Relaxed point defects in Hg2CdTe3 (Cc)

Each is one defect in a periodic cell, named by the atoms that it adds and removes. Nearby atoms may have rearranged, and its site needn't be the most stable one. Unless it was free, the lattice is the bulk crystal's, which may come from another functional.

One interstitial Cu atom (Cd16CuHg32Te48, charge +1), relaxed in r2SCAN+rVV10:
97
Lattice="-15.9749 0 -0.0059 -7.9874 13.8361 -0.0029 5.3355 0 -15.0663" pbc="T T T"
Cd -10.618 5.792 -15.07
Cd -14.668 12.699 -15.064
Cd -6.642 12.692 -15.064
Te -11.977 3.481 -14.181
Te 0.012 5.77 -14.15
Te -11.983 12.662 -14.187
Te 0.005 1.141 -14.094
Te -7.975 1.165 -14.101
Te -3.976 3.455 -14.115
Te -7.968 5.762 -14.121
Te -11.951 8.079 -14.117
Te -3.965 8.071 -14.148
Te -15.964 10.369 -14.146
Te -7.952 10.384 -14.113
Te -3.981 12.699 -14.12
Hg -11.899 3.333 -11.409
Hg -0.065 5.708 -11.359
Cd -4.046 8.075 -11.364
Hg -16.012 10.463 -11.355
Hg -11.908 12.816 -11.416
Cd -0.007 1.137 -11.282
Cd -7.99 1.184 -11.289
Hg -3.971 3.447 -11.303
Hg -7.935 5.772 -11.309
Cd -11.848 8.082 -11.315
Hg -7.927 10.389 -11.3
Hg -3.976 12.713 -11.309
Cu -14.7 8.097 -10.585
Te -13.3 5.805 -10.36
Te -5.328 1.154 -10.336
Te 2.656 1.166 -10.332
Te -1.319 3.446 -10.317
Te -9.311 3.49 -10.334
Te -5.283 5.768 -10.336
Te -9.242 8.081 -10.325
Te -1.347 8.082 -10.276
Te -13.287 10.357 -10.338
Te -5.275 10.389 -10.339
Te -17.295 12.716 -10.325
Te -9.316 12.669 -10.332
Hg -13.284 1.147 -7.509
Hg -5.296 1.16 -7.508
Hg -9.307 3.459 -7.505
Hg -1.293 3.476 -7.482
Cd -13.306 5.781 -7.532
Cd -5.327 5.778 -7.519
Hg -9.305 8.065 -7.5
Hg -13.289 10.378 -7.487
Hg -5.321 10.372 -7.515
Cd -17.288 12.671 -7.503
Cd -9.32 12.691 -7.513
Hg -17.288 8.072 -7.417
Te -10.628 1.144 -6.575
Te -2.642 1.161 -6.571
Te -14.609 3.47 -6.584
Te -6.642 3.467 -6.589
Te -10.65 5.765 -6.585
Te -2.668 5.759 -6.567
Te -6.642 8.071 -6.561
Te -18.636 10.39 -6.565
Te -10.629 10.38 -6.572
Te -14.626 12.688 -6.586
Te -6.653 12.685 -6.595
Te -14.618 8.069 -6.549
Cd -10.647 1.152 -3.758
Cd -2.661 1.157 -3.755
Hg -14.625 3.46 -3.763
Hg -6.652 3.458 -3.766
Hg -10.641 5.772 -3.765
Hg -10.64 10.382 -3.75
Hg -14.621 12.695 -3.766
Hg -6.643 12.696 -3.772
Hg -2.648 5.767 -3.746
Cd -14.636 8.068 -3.734
Cd -6.653 8.07 -3.744
Hg -18.628 10.389 -3.742
Te -7.985 1.157 -2.827
Te 0.004 1.16 -2.828
Te -11.967 3.46 -2.823
Te -3.993 3.459 -2.822
Te -15.964 5.766 -2.814
Te -7.981 5.767 -2.818
Te -11.973 8.076 -2.819
Te -3.988 8.076 -2.819
Te -15.96 10.384 -2.832
Te -7.973 10.385 -2.83
Te -19.967 12.696 -2.81
Te -11.969 12.693 -2.808
Hg -15.954 1.152 -0.018
Hg -7.977 1.156 -0.012
Hg -4.017 3.43 -0.011
Hg -11.967 3.461 -0.012
Cd -7.991 5.748 -0.007
Hg -19.933 8.069 -0.016
Hg -11.976 8.066 -0.003
Hg -15.923 10.362 -0.023
Hg -7.992 10.404 -0.018
